Relaxed surfaces of Y4HgS2 (Cmcm)

Miller indices refer to the conventional cell with roughly a = 3.9 Å, b = 12.7 Å, c = 13.4 Å. A slab's termination, or an adsorbate's site, needn't be the most stable one. Unless it was free, the lattice is the bulk crystal's, which may come from another functional.

A (130) slab (8 Hg, 16 S and 32 Y atoms), relaxed in PBEsol:
56
Lattice="8.6482 0 0 0 13.4438 0 0 0 25.846" pbc="T T F"
Hg 8.255 10.083 7.74
Y 2.588 10.083 7.97
S 3.303 7.494 8.16
Y 5.884 8.262 8.211
Y 5.884 11.903 8.211
S 3.303 12.672 8.16
S 6.822 0.884 8.733
S 6.822 5.838 8.733
Y 0.757 6.746 8.788
Y 0.757 13.42 8.788
Y 4.218 1.515 9.265
Y 4.218 5.207 9.265
Hg 1.81 3.361 9.437
Y 7.47 3.361 9.611
Hg 5.734 10.083 10.536
Y 0.131 10.083 10.623
Y 3.295 8.273 10.911
Y 3.295 11.893 10.911
S 0.696 7.532 11.281
S 0.696 12.634 11.281
Y 6.743 6.751 11.443
Y 6.743 13.415 11.443
S 4.197 0.805 11.815
S 4.197 5.917 11.815
Y 1.626 1.575 11.992
Y 1.626 5.147 11.992
Y 4.879 3.361 12.318
Hg 7.876 3.361 12.515
Hg 3 10.083 13.331
Y 5.997 10.083 13.528
Y 0.602 8.297 13.854
Y 0.602 11.869 13.854
S 6.679 7.527 14.031
S 6.679 12.639 14.031
Y 4.134 0.029 14.403
Y 4.134 6.693 14.403
S 1.532 0.81 14.565
S 1.532 5.912 14.565
Y 7.581 1.551 14.935
Y 7.581 5.171 14.935
Y 2.097 3.361 15.223
Hg 5.142 3.361 15.31
Y 3.407 10.083 16.235
Hg 0.418 10.083 16.409
Y 6.658 8.237 16.581
Y 6.658 11.929 16.581
Y 1.471 0.024 17.058
Y 1.471 6.698 17.058
S 4.054 7.606 17.113
S 4.054 12.559 17.113
Y 4.993 1.54 17.635
Y 4.993 5.182 17.635
S 7.573 0.772 17.686
S 7.573 5.95 17.686
Y 8.288 3.361 17.876
Hg 2.622 3.361 18.106

A (023) slab (12 Hg, 24 S and 48 Y atoms), relaxed in PBEsol:
84
Lattice="3.8978 0 0 0 46.742 0 0 0 26.2969" pbc="T T F"
Y 0 23.014 8.081
Y 1.949 26.076 8.123
Y 1.949 46.065 8.092
Y 0 2.53 8.195
Y 0 42.62 8.22
Y 1.949 30.156 8.748
S 0 32.014 8.838
Y 0 6.59 8.882
S 1.949 8.446 9.01
S 0 20.635 9.211
Hg 0 27.915 9.397
Hg 1.949 4.336 9.485
S 0 35.729 9.456
S 1.949 43.821 9.522
S 1.949 23.889 9.64
Y 1.949 33.763 9.635
S 0 0.322 9.655
S 1.949 12.095 9.753
Hg 0 39.942 9.76
Y 0 10.168 9.886
Y 1.949 37.563 9.972
Hg 1.949 16.212 10.131
Y 0 13.876 10.232
Y 0 18.466 10.823
Y 1.949 21.543 10.87
Y 0 44.828 11.046
Y 0 24.891 11.213
Y 1.949 41.717 11.193
Y 1.949 1.327 11.268
Y 0 31.239 11.595
Y 1.949 7.625 11.745
Y 1.949 28.161 11.7
Y 0 4.539 11.794
Y 0 35.388 12.198
Y 1.949 11.865 12.533
S 1.949 37.2 12.58
S 0 13.713 12.893
S 1.949 25.777 12.907
Hg 1.949 33.15 12.894
S 0 2.147 13
Hg 0 9.533 13.049
Y 1.949 15.638 13.148
Y 0 39.009 13.148
Hg 0 21.743 13.248
S 0 29.128 13.297
S 1.949 5.498 13.39
S 0 17.563 13.404
Hg 1.949 44.867 13.403
S 1.949 40.818 13.716
Y 1.949 19.411 13.764
Y 0 42.629 14.099
Y 0 26.737 14.503
Y 1.949 3.114 14.597
Y 1.949 23.651 14.552
Y 0 0.036 14.702
Y 1.949 29.949 15.028
Y 0 6.384 15.084
Y 1.949 36.301 15.104
Y 0 33.189 15.251
Y 1.949 9.733 15.426
Y 0 12.809 15.474
Y 0 17.4 16.065
Hg 1.949 15.063 16.166
Y 1.949 40.455 16.325
Y 0 21.107 16.41
S 1.949 19.18 16.544
Hg 0 38.076 16.537
S 0 30.953 16.642
S 1.949 7.386 16.656
Y 1.949 44.255 16.662
Hg 1.949 26.939 16.812
S 1.949 34.196 16.775
S 0 42.289 16.841
Hg 0 3.36 16.9
S 0 10.64 17.086
S 1.949 22.829 17.287
Y 0 24.686 17.415
Y 1.949 1.12 17.549
S 0 46.003 17.459
Y 0 28.745 18.102
Y 0 35.398 18.077
Y 1.949 5.2 18.174
Y 0 8.261 18.216
Y 1.949 31.952 18.204

A (134) slab (10 Hg, 20 S and 40 Y atoms), relaxed in PBEsol:
70
Lattice="8.6482 0 0 1.8925 17.6839 0 0 0 27.0875" pbc="T T F"
Y 4.086 0.083 7.933
Hg 7.023 0.303 7.887
S 4.95 11.439 8.428
Y 8.79 14.935 8.477
Y 0.879 1.702 8.725
S 3.464 2.543 8.688
Y 6.014 3.276 9.388
S 8.607 4.138 9.379
Y 2.684 12.215 9.514
S 8.67 12.502 9.677
Y 4.995 9.289 9.927
Y 3.371 15.998 9.908
Y 2.542 4.682 9.951
Hg 6.411 15.82 10.006
Y 6.103 12.829 10.404
Hg 4.94 6.327 10.607
S 2.475 9.778 10.552
Y 7.873 6.306 10.824
Y 8.78 17.55 10.803
S 0.829 0.603 11.108
Y 3.397 1.436 11.336
Y 8.666 10.402 11.493
S 5.988 2.19 11.757
Y 9.332 14.131 11.911
Y 8.594 2.958 11.968
S 6 10.614 11.992
Y 2.519 7.562 12.09
Hg 3.731 13.957 12.072
S 8.602 7.978 12.787
Y 3.458 10.99 12.815
Hg 2.412 4.565 12.928
Y 6.101 15.653 12.936
Y 5.433 4.529 12.958
S 8.688 16.392 13.244
Y 6.013 8.355 13.544
Y 2.635 17.196 13.544
S 3.338 0.317 13.843
Y 6.593 12.18 14.13
Y 5.925 1.056 14.152
Hg 9.614 12.144 14.16
Y 8.568 5.719 14.273
S 3.424 8.731 14.3
Hg 8.295 2.752 15.015
Y 9.507 9.147 14.997
S 6.026 6.095 15.095
Y 3.432 13.751 15.119
Y 2.694 2.578 15.176
S 6.038 14.519 15.331
Y 3.361 6.307 15.594
Y 8.629 15.273 15.751
S 2.549 16.107 15.98
Y 4.153 10.403 16.263
Y 5.138 16.843 16.285
S 0.903 6.931 16.535
Hg 7.086 10.382 16.48
Y 5.923 3.88 16.683
Hg 5.616 0.889 17.081
Y 9.484 12.027 17.136
Y 8.655 0.711 17.179
Y 7.031 7.42 17.161
S 3.356 4.207 17.41
Y 0.694 4.494 17.574
S 3.419 12.571 17.709
Y 6.012 13.433 17.699
S 8.562 14.166 18.4
Y 2.498 15.007 18.363
Y 3.237 1.774 18.61
S 7.076 5.27 18.66
Hg 5.003 16.406 19.2
Y 7.94 16.626 19.155

A (023) slab (6 Hg, 12 S and 24 Y atoms), relaxed in PBEsol with the first 14 atoms held:
42
Lattice="3.8978 0 0 1.9489 23.371 0 0 0 25.8854" pbc="T T F"
Y 1.949 1.346 11.316
Y 3.898 4.657 11.727
Y 1.949 7.799 11.745
Y 1.949 11.932 12.459
S 3.898 13.771 12.817
S 3.898 2.29 12.961
Hg 3.898 9.659 13.053
Y 1.949 15.638 13.148
Hg 3.898 21.616 13.244
S 1.949 5.615 13.336
S 3.898 17.505 13.48
Y 1.949 19.343 13.837
Y 3.898 0.105 14.552
Y 1.949 3.248 14.57
Y 1.949 19.166 8.124
Y 3.898 22.849 8.054
Y 3.898 2.629 8.191
Y 3.898 6.736 8.865
S 1.949 8.586 8.99
S 3.898 20.491 9.308
Hg 1.949 4.471 9.43
S 3.898 0.42 9.643
S 1.949 12.258 9.699
Hg 1.949 16.459 9.709
Y 3.898 10.316 9.832
Y 3.898 14.07 10.177
Y 1.949 21.476 10.875
Y 3.898 18.347 10.972
Y 3.898 6.482 15.051
Y 1.949 9.801 15.414
Y 3.898 12.837 15.401
Y 3.898 17.334 16.129
Hg 1.949 15.028 16.166
Y 3.898 21.008 16.458
S 1.949 7.46 16.639
S 1.949 19.095 16.624
Hg 3.898 3.458 16.864
S 3.898 10.716 17.063
S 1.949 22.725 17.316
Y 1.949 1.2 17.446
Y 1.949 5.277 18.15
Y 3.898 8.34 18.192

A (012) slab (8 Hg, 16 S and 32 Y atoms), relaxed in PBEsol:
56
Lattice="3.8978 0 0 0 28.8177 0 0 0 27.141" pbc="T T F"
S 0 3.812 7.708
Y 0 14.57 8.819
S 1.949 20.526 8.756
Y 0 18.672 8.904
S 1.949 24.25 8.925
Hg 1.949 28.384 9.037
Y 1.949 4.906 9.057
Y 1.949 11.398 9.129
Y 0 26.076 9.195
Y 0 8.11 9.41
Y 0 22.362 9.363
Y 0 1.894 9.478
Hg 1.949 16.533 9.842
S 0 12.576 10.569
S 1.949 9.295 10.787
Hg 0 5.378 11.452
Y 1.949 20.133 11.579
Y 1.949 24.364 11.703
S 0 26.247 11.841
Y 1.949 13.791 12.033
Y 0 17.107 12.089
Y 1.949 28.172 12.097
S 0 1.281 12.151
Y 0 10.493 12.186
Y 1.949 3.169 12.302
Hg 0 22.184 12.644
Y 1.949 7.361 12.659
S 1.949 18.282 13.546
S 0 14.902 13.595
Hg 1.949 11 14.497
Y 0 25.822 14.482
Y 0 1.197 14.839
S 1.949 3.085 14.99
Y 0 5.012 15.044
Y 1.949 22.691 14.956
Y 1.949 16.077 15.052
Y 0 19.392 15.108
S 1.949 6.937 15.3
Y 0 8.819 15.438
Y 0 13.051 15.562
Hg 1.949 27.806 15.689
S 0 23.888 16.354
S 1.949 20.608 16.572
Hg 0 16.651 17.299
Y 1.949 2.472 17.663
Y 1.949 25.074 17.731
Y 1.949 10.822 17.778
Y 1.949 7.107 17.946
Y 0 21.786 18.012
Hg 0 4.8 18.104
Y 0 28.278 18.084
S 0 8.933 18.216
Y 1.949 14.511 18.237
Y 1.949 18.613 18.322
S 0 12.658 18.385
S 1.949 0.554 19.433

A (131) slab (8 Hg, 16 S and 32 Y atoms), relaxed in PBEsol with the first 17 atoms held:
56
Lattice="8.6482 0 0 2.6352 13.7472 0 0 0 26.2422" pbc="T T F"
Y 3.268 9.33 11.234
S 9.339 10.019 11.668
Y 6.756 10.747 12.104
S 4.172 11.475 12.541
Y 10.243 12.164 12.975
Y 9.281 5.223 13.294
Hg 3.069 7.062 13.267
S 6.704 4.416 13.408
Y 6.062 7.041 13.366
Y 4.121 3.573 13.509
S 1.537 2.731 13.61
Y 2.179 0.106 13.651
Y 7.608 1.924 13.724
Hg 5.172 0.085 13.75
Y 9.281 8.73 14.043
S 6.704 9.419 14.477
Y 4.121 10.147 14.913
S 3.318 5.601 7.634
Hg 8.273 8.23 7.709
S 6.822 3.908 7.785
Y 5.89 6.373 7.816
Y 2.598 8.163 7.958
Y 9.39 4.816 8.076
Hg 1.784 1.522 8.204
Y 4.257 3.175 8.235
Y 7.495 1.405 8.262
Y 5.875 9.885 8.515
S 3.299 10.631 8.706
Y 9.383 11.246 9.375
S 6.812 12.065 9.625
Y 4.232 12.722 10.11
Y 3.3 5.806 10.49
Y 8.752 7.641 10.541
Hg 5.716 7.671 10.463
Y 6.752 4.171 10.67
S 9.344 5.028 10.665
Y 4.839 0.67 10.755
Y 1.603 2.541 10.943
S 4.196 3.308 10.856
Hg 7.863 0.67 11.002
S 10.177 10.896 15.319
Y 7.591 11.54 15.826
Y 6.721 4.585 16.025
Y 3.471 6.464 16.088
Y 1.538 2.925 16.196
Hg 9.126 6.441 16.183
Y 5.022 1.391 16.406
S 4.11 3.866 16.385
Y 10.949 13.252 16.352
S 7.614 2.106 16.596
Hg 5.247 13.442 16.551
Y 6.691 8.166 16.782
S 4.115 8.742 17.417
Y 10.12 9.46 17.49
Y 5.102 11.068 18.238
S 7.618 10.191 18.259

A (116) slab (12 Hg, 24 S and 48 Y atoms), relaxed in PBEsol:
84
Lattice="6.6638 0 0 0.1761 26.0941 0 0 0 27.0878" pbc="T T F"
Y 2.268 24.486 7.804
Hg 1.362 1.41 8.134
S 3.292 22.019 8.134
S 5.714 5.114 8.599
S 3.33 8.283 8.594
Y 5.298 0.175 8.704
Y 3.627 3.456 8.777
Y 5.479 9.854 8.802
Y 1.137 6.781 9.062
Y 3.507 12.999 9.122
Y 4.426 19.789 9.212
S 5.472 17.295 9.251
Hg 0.731 12.084 9.456
Y 1.216 21.365 9.723
Y 6.598 14.935 9.889
S 2.182 18.904 10.122
Hg 0.438 24.274 10.077
Y 4.486 6.635 10.438
S 2.344 4.998 10.549
Y 4.253 23.234 10.452
S 4.576 1.869 10.621
Y 0.098 3.498 10.574
Y 2.353 0.298 10.683
Y 2.509 9.894 10.655
Y 3.387 16.619 10.908
S 4.482 14.138 11.285
Hg 6.496 8.752 11.387
Y 6.674 18.176 11.541
Y 5.528 11.674 11.764
Hg 5.836 21.105 11.917
S 1.113 15.773 12.116
Y 3.36 3.386 12.435
Y 5.567 0.271 12.541
S 1.123 1.858 12.502
Y 3.072 20.008 12.548
S 3.519 24.757 12.59
Y 1.507 6.517 12.667
Y 2.287 13.382 12.66
Y 1.289 23.202 12.714
S 3.322 10.889 13.08
Hg 5.356 5.575 13.194
Y 5.652 14.953 13.505
Y 4.431 8.483 13.583
Hg 4.728 17.862 13.894
S 0.098 12.548 14.008
Y 2.131 0.234 14.374
Y 1.133 10.055 14.428
Y 1.913 16.92 14.421
Y 0.348 3.428 14.54
Y 4.517 23.166 14.547
S 6.74 24.773 14.497
S 2.297 21.579 14.586
Y 6.723 20.05 14.652
S 2.307 7.664 14.971
Hg 4.248 2.331 15.17
Y 4.555 11.763 15.324
Y 3.409 5.26 15.547
Hg 3.588 14.684 15.701
S 5.602 9.298 15.803
Y 6.697 6.817 16.18
Y 0.911 13.542 16.433
Y 1.067 23.139 16.405
S 1.076 18.439 16.539
Y 3.322 19.938 16.514
S 5.508 21.568 16.467
Y 5.831 0.202 16.635
Y 5.598 16.802 16.65
S 1.238 4.533 16.966
Hg 3.158 25.257 17.011
Y 3.486 8.501 17.198
Y 2.204 2.071 17.365
Hg 2.689 11.353 17.632
S 4.611 6.142 17.836
Y 5.658 3.648 17.876
Y 6.576 10.437 17.966
Y 2.283 16.655 18.026
Y 4.605 13.583 18.286
Y 6.457 19.981 18.311
Y 4.786 23.261 18.384
S 6.754 15.153 18.493
S 4.369 18.322 18.489
S 0.128 1.418 18.954
Hg 2.058 22.027 18.954
Y 1.328 25.045 19.284

A (012) slab (8 Hg, 16 S and 32 Y atoms), relaxed in PBEsol with the first 25 atoms held:
56
Lattice="3.8978 0 0 0 28.8177 0 0 0 26.3957" pbc="T T F"
Hg 1.949 28.488 11.469
Y 0 14.593 11.739
Y 0 18.783 11.922
S 1.949 20.652 12.043
Y 1.949 4.801 12.147
Y 0 8.137 12.134
Y 1.949 11.473 12.121
Y 0 22.546 12.134
S 1.949 24.44 12.226
Y 0 26.309 12.346
Y 0 1.682 12.529
Hg 1.949 16.604 12.8
S 1.949 9.282 13.646
S 0 12.628 13.596
Hg 0 5.307 14.441
Y 1.949 20.229 14.712
Y 1.949 24.419 14.895
S 0 26.288 15.016
Y 0 10.437 15.12
Y 1.949 13.774 15.107
Y 0 17.11 15.094
Y 1.949 28.182 15.107
S 0 1.259 15.199
Y 1.949 3.128 15.319
Y 1.949 7.318 15.502
S 0 1.574 7.723
S 1.949 26.769 7.712
Y 1.949 8.972 8.884
S 0 14.962 8.904
Y 0 28.046 8.896
Y 1.949 13.117 9.016
Y 0 5.871 9.127
S 0 18.651 9.136
Hg 0 22.714 9.075
Y 1.949 2.459 9.204
Y 1.949 20.45 9.38
Y 1.949 16.778 9.536
Y 1.949 24.988 9.56
Hg 0 10.944 9.881
S 1.949 6.959 10.631
S 0 3.674 10.692
Hg 0 22.264 15.825
S 1.949 18.275 16.547
S 0 14.959 16.617
Hg 1.949 10.952 17.372
Y 0 5.094 17.708
Y 0 25.631 17.658
Y 0 1.381 17.859
Y 0 19.549 17.898
S 1.949 3.201 18.108
Y 1.949 16.097 18.091
Y 1.949 22.584 18.127
Y 0 8.77 18.225
Hg 1.949 27.876 18.19
S 1.949 6.917 18.332
Y 0 12.945 18.349

A (045) slab (10 Hg, 20 S and 40 Y atoms), relaxed in PBEsol with the first 30 atoms held:
70
Lattice="3.8978 0 0 1.9489 41.6909 0 0 0 26.9129" pbc="T T F"
Hg 3.898 38.968 11.338
S 3.898 1.33 11.411
Y 3.898 23.815 11.744
Y 1.949 36.651 11.729
Y 1.949 10.98 11.76
S 1.949 4.61 12.078
Hg 3.898 8.663 12.151
S 3.898 12.779 12.277
Y 1.949 27.077 12.445
Y 3.898 30.206 12.74
Y 1.949 14.61 12.772
Y 1.949 40.705 12.804
Y 1.949 2.143 13.098
S 3.898 16.441 13.266
Hg 3.898 20.557 13.393
S 1.949 24.611 13.466
Y 3.898 5.405 13.799
Y 1.949 18.241 13.784
Y 3.898 34.26 13.815
S 3.898 27.89 14.133
Hg 1.949 31.944 14.206
S 1.949 36.06 14.332
Y 1.949 8.667 14.5
Y 3.898 11.796 14.794
Y 3.898 37.891 14.827
Y 1.949 22.295 14.859
Y 3.898 25.424 15.153
S 1.949 39.721 15.321
Hg 3.898 2.147 15.447
S 1.949 6.2 15.521
Y 3.898 5.991 7.746
S 1.949 7.825 8
Hg 1.949 3.433 8.149
Y 3.898 22.32 8.411
Y 1.949 25.373 8.753
Y 3.898 9.504 8.979
S 1.949 11.428 9.003
S 3.898 19.843 9.299
Y 3.898 13.152 9.639
Hg 1.949 15.453 9.826
Y 1.949 29.421 9.778
Y 1.949 0.449 9.893
S 1.949 23.051 10.039
Hg 3.898 27.115 10.144
S 3.898 31.256 10.071
Y 3.898 3.788 10.382
Y 1.949 6.891 10.677
Y 3.898 17.584 10.768
Y 1.949 20.601 11.028
Y 1.949 32.914 11.061
S 3.898 34.863 11.1
Y 3.898 41.522 15.748
Y 3.898 15.906 15.876
Y 1.949 28.629 15.909
S 3.898 9.467 16.162
Hg 1.949 13.488 16.271
S 1.949 17.675 16.501
Y 3.898 19.621 16.54
Y 3.898 31.909 16.572
Y 1.949 34.878 16.724
Y 1.949 3.882 16.816
Y 3.898 7.01 17.205
Y 1.949 10.596 17.531
S 1.949 21.27 17.536
Hg 1.949 25.412 17.464
S 3.898 29.461 17.576
Y 3.898 23.101 17.829
S 1.949 32.713 18.3
Y 3.898 27.146 18.875
Y 1.949 30.214 19.192

A (011) slab (6 Hg, 12 S and 24 Y atoms), relaxed in PBEsol with the first 20 atoms held:
42
Lattice="3.8978 0 0 0 18.5247 0 0 0 29.5239" pbc="T T F"
S 1.949 3.291 11.884
Y 0 16.174 11.985
Y 1.949 9.657 12.275
Hg 0 7.311 12.407
Y 1.949 0.726 12.625
S 0 11.388 12.989
Y 0 3.89 13.683
Y 1.949 13.152 13.683
S 0 14.917 14.378
Y 1.949 7.054 14.742
Hg 0 0.469 14.96
Y 1.949 16.648 15.092
Y 0 10.131 15.381
S 1.949 4.49 15.482
S 0 7.675 16.509
Y 1.949 2.033 16.61
Y 0 14.041 16.899
Hg 1.949 11.695 17.031
Y 0 5.11 17.249
S 1.949 15.772 17.613
Hg 1.949 2.66 7.839
Y 0 5.227 7.758
S 1.949 7.033 8.222
Y 1.949 17.985 9.248
Y 0 8.599 9.382
S 1.949 10.558 9.663
Y 0 2.671 10.107
Hg 1.949 14.833 10.181
Y 0 12.286 10.466
Y 1.949 5.732 10.743
S 0 0.108 10.888
Y 0 17.683 18.061
Y 1.949 8.194 18.349
S 1.949 0.707 19.176
Y 0 11.376 19.366
Hg 1.949 4.839 19.54
Y 0 2.504 19.664
Y 1.949 14.268 19.844
S 0 8.833 20.1
Y 0 6.395 21.144
S 1.949 11.975 21.176
Y 1.949 9.398 21.794

A (045) slab (10 Hg, 20 S and 40 Y atoms), relaxed in PBEsol with the first 30 atoms held:
70
Lattice="3.8978 0 0 1.9489 41.6909 0 0 0 26.9282" pbc="T T F"
Hg 1.949 15.687 11.353
S 3.898 19.741 11.426
Y 3.898 13.371 11.744
Y 1.949 0.535 11.76
Y 1.949 29.39 11.775
S 1.949 23.02 12.093
Hg 3.898 27.074 12.166
S 3.898 31.19 12.293
Y 3.898 3.797 12.461
Y 1.949 6.926 12.755
Y 3.898 17.425 12.819
Y 1.949 33.021 12.787
Y 1.949 20.554 13.114
S 3.898 34.851 13.282
Hg 3.898 38.968 13.408
S 3.898 1.33 13.481
Y 1.949 10.98 13.83
Y 3.898 23.815 13.815
Y 1.949 36.651 13.799
S 1.949 4.61 14.148
Hg 3.898 8.663 14.221
S 3.898 12.779 14.347
Y 1.949 27.077 14.516
Y 1.949 14.61 14.842
Y 3.898 30.206 14.81
Y 1.949 40.705 14.874
Y 1.949 2.143 15.168
S 3.898 16.441 15.337
Hg 3.898 20.557 15.463
S 1.949 24.611 15.536
Y 3.898 24.447 7.774
S 1.949 26.286 8.027
Hg 1.949 21.889 8.147
Y 1.949 36.961 8.102
Y 3.898 40.658 8.348
Y 3.898 2.095 8.76
Y 3.898 27.973 9.002
S 1.949 29.925 9.053
Hg 1.949 34.124 9.449
S 3.898 38.194 9.383
Y 3.898 31.697 9.686
Y 3.898 6.134 9.794
Y 1.949 18.857 9.911
S 1.949 41.455 10.012
S 1.949 7.972 10.087
Hg 1.949 3.824 10.154
Y 3.898 22.198 10.391
Y 1.949 25.308 10.693
Y 3.898 35.912 10.859
Y 1.949 39.038 11.034
Y 3.898 9.63 11.075
S 1.949 11.58 11.116
Y 1.949 18.242 15.765
Hg 1.949 32.257 15.786
Y 3.898 5.358 15.924
Y 3.898 34.507 15.927
S 3.898 27.861 16.23
Y 1.949 8.643 16.588
S 1.949 36.214 16.562
Y 3.898 38.119 16.564
Y 3.898 11.612 16.742
Y 1.949 22.304 16.841
Y 3.898 25.386 17.15
Hg 3.898 2.197 17.48
S 1.949 6.196 17.591
S 1.949 39.752 17.574
Y 3.898 41.579 17.859
S 3.898 9.449 18.316
Y 1.949 3.898 18.922
Y 3.898 6.952 19.21
